Relaxed structures: In0.5Ga0.5P/In0.75Al0.0625Ga0.1875P on GaAs(001)

Each layer is strained to the substrate's lattice, and an alloy is one quasirandom cell.

A superlattice of the two layers (Al2Ga17In29P48), relaxed in r2SCAN:
96
Lattice="7.9917 0 0 0 7.9917 0 0 0 34.6965" pbc="T T T"
Ga 4.047 4.008 0.594
Ga 7.931 4.01 0.58
Ga 4.055 7.978 0.607
In 7.937 7.983 0.593
P 1.993 3.997 1.816
P 2.107 0.006 1.929
P 5.989 4.073 1.979
P 5.886 7.905 2.09
In 2.042 2.041 3.425
In 2.031 5.959 3.417
Ga 5.954 5.952 3.429
In 5.96 2.03 3.482
P 7.883 5.99 4.784
P 0.021 1.992 4.923
P 4.1 5.886 4.907
P 3.986 2.11 5.045
Ga 4.033 4.04 6.397
In 7.962 4.035 6.386
In 7.953 7.944 6.39
In 4.028 7.954 6.393
P 2.105 4.107 7.763
P 5.892 4.002 7.872
P 1.995 7.878 7.877
P 5.991 0.005 7.986
In 2.03 2.031 9.23
Ga 2.035 5.957 9.225
Ga 5.965 5.966 9.237
Ga 5.957 2.036 9.251
P 0.006 5.891 10.494
P 7.886 2.106 10.606
P 3.998 5.99 10.597
P 4.099 1.996 10.709
Ga 4.022 4.031 11.964
Ga 7.96 4.038 11.955
Ga 4.032 7.951 11.977
In 7.967 7.957 11.977
P 1.998 4.003 13.222
P 5.989 4.11 13.316
P 2.115 7.991 13.339
P 5.885 7.873 13.433
In 2.051 2.041 14.82
In 5.959 2.033 14.773
In 2.039 5.956 14.83
Ga 5.952 5.95 14.812
P 7.876 5.985 16.176
P 7.978 1.996 16.254
P 4.115 5.869 16.315
P 4.032 2.116 16.394
In 7.92 7.969 17.744
Al 4.058 4.008 17.797
In 7.93 4.009 17.755
In 4.056 7.972 17.754
P 2.088 4.008 19.096
P 1.988 7.984 19.172
P 5.908 3.995 19.315
P 5.992 0 19.387
In 2.009 2.018 20.662
Ga 5.982 2.009 20.686
In 2.008 5.976 20.66
Ga 5.982 5.981 20.675
P 4.101 1.998 22.106
P 7.887 2.007 22.088
P 4.093 5.993 22.077
P 7.894 5.983 22.061
In 4.051 4.013 23.627
In 7.936 4.012 23.627
In 4.047 7.974 23.629
In 7.935 7.973 23.628
P 2.004 0.002 25.104
P 2 3.995 25.084
P 5.992 4.097 25.231
P 5.98 7.891 25.248
In 2.022 2.011 26.641
In 5.979 2.008 26.642
In 2.017 5.982 26.639
Ga 5.981 5.982 26.652
P 7.886 5.996 28.038
P 7.986 1.992 28.131
P 4.107 5.905 28.115
P 4.013 2.09 28.209
Al 4.046 4.016 29.572
In 7.931 4.017 29.611
In 4.047 7.972 29.608
In 7.923 7.968 29.62
P 2.111 4.016 30.91
P 1.992 7.985 31.047
P 5.868 4.001 31.117
P 5.98 0 31.249
In 2.033 2.046 32.499
Ga 5.952 2.037 32.511
In 2.032 5.956 32.505
Ga 5.951 5.96 32.51
P 7.882 2.109 33.876
P 7.889 5.887 33.859
P 4.103 2 33.991
P 4.092 5.992 33.974
